Relaxed structures: Pm-3m CuAu3(111) on Fm-3m TbAs(100)

3 cells of CuAu3(111) on 5 of TbAs(100), with [10-1] along [001]; the film is strained by +3.0% and −0.9% in the plane and −0.9% along its normal. The learned potential PET-MAD placed the film on the substrate, for up to three pairs of terminations. DFT then relaxed up to 6 Å on each side of the interface, with the rest of the substrate held and the rest of the film rigid, and the same atoms of each slab alone.

The interface (20 As, 45 Au, 15 Cu and 20 Tb atoms), relaxed in r2SCAN+rVV10:
100
Lattice="4.1182 4.1182 0 -12.3546 8.2364 0 0 0 33.6" pbc="T T F"
As -0.001 0.005 6.555
As -4.119 4.123 6.555
As -0.001 4.123 6.555
As -8.237 8.241 6.555
As -4.119 8.241 6.555
Tb -2.062 2.065 6.696
Tb 2.056 2.065 6.696
Tb -6.18 6.183 6.696
Tb -2.062 6.183 6.696
Tb -6.18 10.301 6.696
Tb 0 0.003 9.488
As -2.062 2.062 9.518
As 2.056 2.062 9.518
Tb -4.119 4.122 9.488
Tb 0 4.122 9.488
As -6.18 6.181 9.518
As -2.062 6.181 9.518
Tb -8.237 8.24 9.488
Tb -4.119 8.24 9.488
As -6.18 10.299 9.518
Tb -2.071 2.058 12.413
Tb 2.052 2.054 12.415
As -4.135 4.098 12.381
As -0.007 4.114 12.4
As 4.107 4.117 12.395
Tb -6.191 6.17 12.381
Tb -2.087 6.169 12.39
As -8.26 8.229 12.388
As -4.133 8.228 12.409
Tb -6.189 10.277 12.397
Tb -4.15 4.114 15.234
Tb 4.105 4.125 15.244
As -6.221 6.129 15.21
Tb -0.011 4.111 15.252
As -2.089 6.158 15.3
Tb -8.229 8.22 15.25
Tb -4.171 8.196 15.312
As -6.197 10.293 15.307
As -2.089 2.073 15.384
As -10.279 10.279 15.414
Au 0.358 2.275 17.74
Cu -2.404 2.937 17.741
Au -3.09 5.765 17.702
Au -5.849 6.392 17.736
Au -6.404 9.187 17.707
Au 2.403 4.4 17.809
Cu -9.293 9.889 17.766
Au -5.175 3.615 17.954
Au -0.402 5.045 17.989
Au -8.51 7.188 17.986
Au -11.347 7.793 17.956
Cu -3.714 8.53 18.164
Cu -0.162 0.667 20.144
Au 1.942 2.763 20.129
Au -0.781 3.355 20.145
Au -3.467 4.149 20.071
Au -4.235 6.852 20.117
Cu -6.909 7.587 20.11
Au -7.718 10.217 20.114
Au -6.26 4.879 20.218
Au 1.226 5.492 20.191
Cu -1.53 6.201 20.247
Au -9.789 8.238 20.215
Au -4.983 9.628 20.199
Au -1.314 1.866 22.432
Cu 0.746 3.925 22.432
Au -2 4.611 22.432
Cu -4.745 5.298 22.432
Au -7.491 5.984 22.432
Au 0.059 6.67 22.432
Au -2.686 7.357 22.432
Au -5.432 8.043 22.432
Au -8.177 8.729 22.432
Au -10.923 9.416 22.432
Cu -6.118 10.788 22.432
Au -8.864 11.475 22.432
Au 0.271 2.354 24.7
Cu -2.486 3.033 24.725
Au -5.22 3.726 24.7
Au 2.316 4.397 24.699
Au -0.413 5.083 24.702
Au -3.175 5.77 24.699
Au -5.903 6.456 24.702
Au -8.666 7.143 24.699
Au -11.394 7.829 24.702
Cu -3.859 8.524 24.725
Au -6.592 9.217 24.7
Cu -9.35 9.897 24.725
Cu -0.213 0.765 26.862
Cu -1.585 6.256 26.862
Cu -7.076 7.628 26.862
Au 1.86 2.815 27.047
Au -0.925 3.496 27.034
Au -3.631 4.187 27.047
Au -6.416 4.869 27.034
Au 1.171 5.6 27.035
Au -4.32 6.973 27.035
Au -9.811 8.345 27.035
Au -5.004 9.678 27.047
Au -7.789 10.36 27.034

The strained slab of Pm-3m CuAu3(111) alone (45 Au and 15 Cu atoms), relaxed in r2SCAN+rVV10:
60
Lattice="4.1182 4.1182 0 -12.3546 8.2364 0 0 0 22.4" pbc="T T F"
Au 0.316 2.209 6.627
Au -5.17 3.584 6.626
Au 2.427 4.317 6.623
Au -0.363 5.001 6.614
Au -3.062 5.694 6.625
Au -5.856 6.372 6.614
Au -8.553 7.071 6.624
Au -11.347 7.744 6.614
Au -6.538 9.075 6.626
Cu -2.412 2.93 6.781
Cu -3.781 8.427 6.781
Cu -9.268 9.8 6.781
Cu -0.146 0.669 8.909
Au 1.909 2.731 8.928
Au -0.822 3.423 8.939
Au -3.581 4.105 8.929
Au -6.311 4.794 8.94
Au 1.223 5.464 8.936
Cu -1.518 6.161 8.909
Au -4.27 6.839 8.934
Cu -7.008 7.534 8.909
Au -9.761 8.212 8.934
Au -4.952 9.598 8.929
Au -7.684 10.285 8.94
Au -1.329 1.84 11.201
Cu 0.73 3.9 11.201
Au -2.015 4.586 11.201
Cu -4.761 5.272 11.201
Au -7.506 5.959 11.201
Au 0.044 6.645 11.201
Au -2.701 7.331 11.201
Au -5.447 8.018 11.201
Au -8.192 8.704 11.201
Au -10.938 9.39 11.201
Cu -6.133 10.763 11.201
Au -8.879 11.45 11.201
Au 0.256 2.328 13.469
Cu -2.502 3.008 13.495
Au -5.235 3.701 13.469
Au 2.301 4.372 13.469
Au -0.428 5.058 13.472
Au -3.19 5.745 13.469
Au -5.919 6.431 13.472
Au -8.681 7.118 13.469
Au -11.41 7.803 13.472
Cu -3.874 8.499 13.495
Au -6.607 9.192 13.469
Cu -9.365 9.871 13.495
Cu -0.228 0.739 15.631
Cu -1.601 6.23 15.631
Cu -7.091 7.603 15.631
Au 1.845 2.789 15.816
Au -0.941 3.471 15.804
Au -3.646 4.162 15.816
Au -6.432 4.844 15.804
Au 1.156 5.575 15.804
Au -4.335 6.947 15.804
Au -9.826 8.32 15.804
Au -5.019 9.653 15.816
Au -7.804 10.335 15.804
